Relaxed surfaces of As2S6Ti3 (R-3m)

Miller indices refer to the conventional cell with roughly a = 3.4 Å, c = 63.6 Å. A slab's termination, or an adsorbate's site, needn't be the most stable one. Unless it was free, the lattice is the bulk crystal's, which may come from another functional.

A (0001) slab (2 As, 6 S and 3 Ti atoms), relaxed in RPBE with the first 5 atoms held:
11
Lattice="3.4512 0 0 -1.7256 2.9888 0 0 0 32.985" pbc="T T F"
As 0 0 12.896
As 1.726 0.996 14.315
S 0 1.993 17.038
Ti 0 0 18.469
S 1.726 0.996 19.861
S 0 0 4.96
Ti 1.726 0.996 6.379
S 0 1.993 7.803
S 0 1.993 24.719
Ti 0 0 26.14
S 1.726 0.996 27.561

A (0001) slab with H added as an adsorbate (6 As, 1 H, 18 S and 9 Ti atoms), relaxed in RPBE with the first 24 atoms held:
34
Lattice="0 5.9777 0 -5.1768 2.9888 0 0 0 32.985" pbc="T T F"
S -1.726 0.996 4.174
S -3.451 3.985 4.174
S 0 3.985 4.174
Ti 0 0 5.595
Ti -1.726 2.989 5.595
Ti -3.451 5.978 5.595
S -3.451 1.993 7.016
S 0 1.993 7.016
S -1.726 4.981 7.016
S -1.726 0.996 11.874
S -3.451 3.985 11.874
S 0 3.985 11.874
Ti 0 0 13.266
Ti -1.726 2.989 13.266
Ti -3.451 5.978 13.266
S -3.451 1.993 14.697
S 0 1.993 14.697
S -1.726 4.981 14.697
As -1.726 0.996 17.42
As -3.451 3.985 17.42
As 0 3.985 17.42
As 0 0 18.839
As -1.726 2.989 18.839
As -3.451 5.978 18.839
S -0.001 1.932 23.948
S -3.506 2.024 23.948
S -1.674 5.013 23.948
Ti -1.872 1.081 25.341
Ti -0.001 3.819 25.341
Ti -3.308 4.069 25.341
S -0.002 0.001 26.712
S -1.727 2.99 26.83
S -3.453 5.979 26.83
H -0.002 0.001 28.067

A (0001) slab with H added as an adsorbate (6 As, 1 H, 18 S and 9 Ti atoms), relaxed in RPBE with the first 24 atoms held:
34
Lattice="0 5.9777 0 -5.1768 2.9888 0 0 0 32.985" pbc="T T F"
S 0 0 3.71
S -1.726 2.989 3.71
S -3.451 5.978 3.71
Ti -1.726 0.996 5.129
Ti -3.451 3.985 5.129
Ti 0 3.985 5.129
S -3.451 1.993 6.553
S 0 1.993 6.553
S -1.726 4.981 6.553
As 0 0 11.646
As -1.726 2.989 11.646
As -3.451 5.978 11.646
As -1.726 0.996 13.065
As -3.451 3.985 13.065
As 0 3.985 13.065
S -3.451 1.993 15.788
S 0 1.993 15.788
S -1.726 4.981 15.788
Ti 0 0 17.219
Ti -1.726 2.989 17.219
Ti -3.451 5.978 17.219
S -1.726 0.996 18.611
S -3.451 3.985 18.611
S 0 3.985 18.611
S -3.358 2.067 23.418
S -5.027 4.973 23.355
S -1.676 4.981 23.418
Ti -1.457 2.912 24.694
Ti -3.313 6.108 24.826
Ti -5.153 8.899 24.826
S -1.642 1.051 26.261
S -5.115 6.991 26.261
S -3.594 4.146 26.48
H -2.437 3.477 26.776

A (0001) slab with H added as an adsorbate (6 As, 1 H, 18 S and 9 Ti atoms), relaxed in RPBE with the first 24 atoms held:
34
Lattice="0 5.9777 0 -5.1768 2.9888 0 0 0 32.985" pbc="T T F"
S 0 0 3.71
S -1.726 2.989 3.71
S -3.451 5.978 3.71
Ti -1.726 0.996 5.129
Ti -3.451 3.985 5.129
Ti 0 3.985 5.129
S -3.451 1.993 6.553
S 0 1.993 6.553
S -1.726 4.981 6.553
As 0 0 11.646
As -1.726 2.989 11.646
As -3.451 5.978 11.646
As -1.726 0.996 13.065
As -3.451 3.985 13.065
As 0 3.985 13.065
S -3.451 1.993 15.788
S 0 1.993 15.788
S -1.726 4.981 15.788
Ti 0 0 17.219
Ti -1.726 2.989 17.219
Ti -3.451 5.978 17.219
S -1.726 0.996 18.611
S -3.451 3.985 18.611
S 0 3.985 18.611
S -3.451 2.055 23.389
S -5.123 4.95 23.389
S -1.779 4.95 23.389
Ti -1.582 2.906 24.777
Ti -0.144 5.895 24.777
Ti -3.451 6.144 24.777
S -3.451 3.985 26.15
S -1.726 0.996 26.267
S 0 3.985 26.267
H -3.451 3.985 27.503

A (0001) slab (6 As, 18 S and 9 Ti atoms), relaxed in RPBE with the first 24 atoms held:
33
Lattice="0 5.9777 0 -5.1768 2.9888 0 0 0 32.985" pbc="T T F"
S 0 0 3.71
S -1.726 2.989 3.71
S -3.451 5.978 3.71
Ti -1.726 0.996 5.129
Ti -3.451 3.985 5.129
Ti 0 3.985 5.129
S -3.451 1.993 6.553
S 0 1.993 6.553
S -1.726 4.981 6.553
As 0 0 11.646
As -1.726 2.989 11.646
As -3.451 5.978 11.646
As -1.726 0.996 13.065
As -3.451 3.985 13.065
As 0 3.985 13.065
S -3.451 1.993 15.788
S 0 1.993 15.788
S -1.726 4.981 15.788
Ti 0 0 17.219
Ti -1.726 2.989 17.219
Ti -3.451 5.978 17.219
S -1.726 0.996 18.611
S -3.451 3.985 18.611
S 0 3.985 18.611
S -3.451 1.992 23.386
S 0 1.993 23.386
S -1.726 4.981 23.386
Ti 0 0 24.81
Ti -1.726 2.989 24.81
Ti -3.451 5.978 24.81
S -1.726 0.996 26.233
S -3.451 3.985 26.233
S 0 3.985 26.233
